Mg3CdGe8 (R-3m)

This crystal was modelled from MgGe2 (R-3m; itself a constructed crystal) by replacing 25% of the Mg by Cd in an ordered pattern.

Structure relaxed by r2SCAN in our DFT code. Also run on that structure: PBEsol+D3(BJ) (VASP). Relaxed separately: PBEsol (our DFT code) and the machine-learned potential MACE-MPA-0.

Computing times, on virtual CPUs of a shared Intel Xeon server
Method | k-points | One run
r2SCAN (our DFT code) | 5×5×5 | 95 s on 1 CPU
PBEsol (our DFT code) | 5×5×5 | 60 s on 1 CPU
PBEsol+D3(BJ) (VASP) | 5×5×5 | not given
mBEEF (VASP) | 5×5×5 | not given
HSE06 (our DFT code) | 5×5×5 | 77 s on 8 CPUs
MACE-MPA-0 | n/a | under 1 s on 1 CPU
One run is the wall time to compute the 12-atom cell from scratch, at fixed geometry with those k-points, plus any analysis of its bands, orbitals and charges, which differs between methods.

The density of states is a broadened average over interpolated bands, and can be 20% or more from the value at the Fermi level itself.

The crystal is trigonal, R-3m (No. 166, hexagonal axes), with a = 7.853 Å, c = 14.330 Å. Its sites are Cd 3a (0, 0, 0); Mg 9e (0, 1/2, 0); Ge 6c (0, 0, 0.2146), 18h (0.1647, 0.3294, 0.1293).

Property | r2SCAN | PBEsol | MACE-MPA-0 | PBEsol+D3(BJ)
Formation energy (eV/atom) | 0.033 | 0.002 | 0.007 | n/a
Volume per atom (Å³) | 21.26 | 21.07 | 21.58 | n/a
Bulk modulus (GPa) | n/a | 55 | 50 | n/a
Density of states within 0.4 eV of E_F (states/eV per atom) | 0.20 | 0.27 | n/a | 0.26
Shear modulus (GPa) | n/a | 22 | 16 | n/a
Debye temperature from elasticity (K) | n/a | 255 | 220 | n/a

It has no band gap in r2SCAN. It has none in HSE06 either.

At 0 K, PBEsol finds no imaginary vibration at the zone centre. In r2SCAN it is unstable against its elements.